Relaxed crystal structures

LiMgAlF6 (P321), relaxed in r2SCAN:
{"group": "P321", "cell": {"a": 8.298, "c": 4.508}, "sites": [["Li", "3f", 0.7021, 0, 0.5], ["Mg", "3e", 0.3596, 0, 0], ["Al", "1a", 0, 0, 0], ["Al", "2d", "1/3", "2/3", 0.5047], ["F", "6g", 0.1138, 0.9041, 0.7802], ["F", "6g", 0.4248, 0.5517, 0.7332], ["F", "6g", 0.2405, 0.781, 0.2784]]}
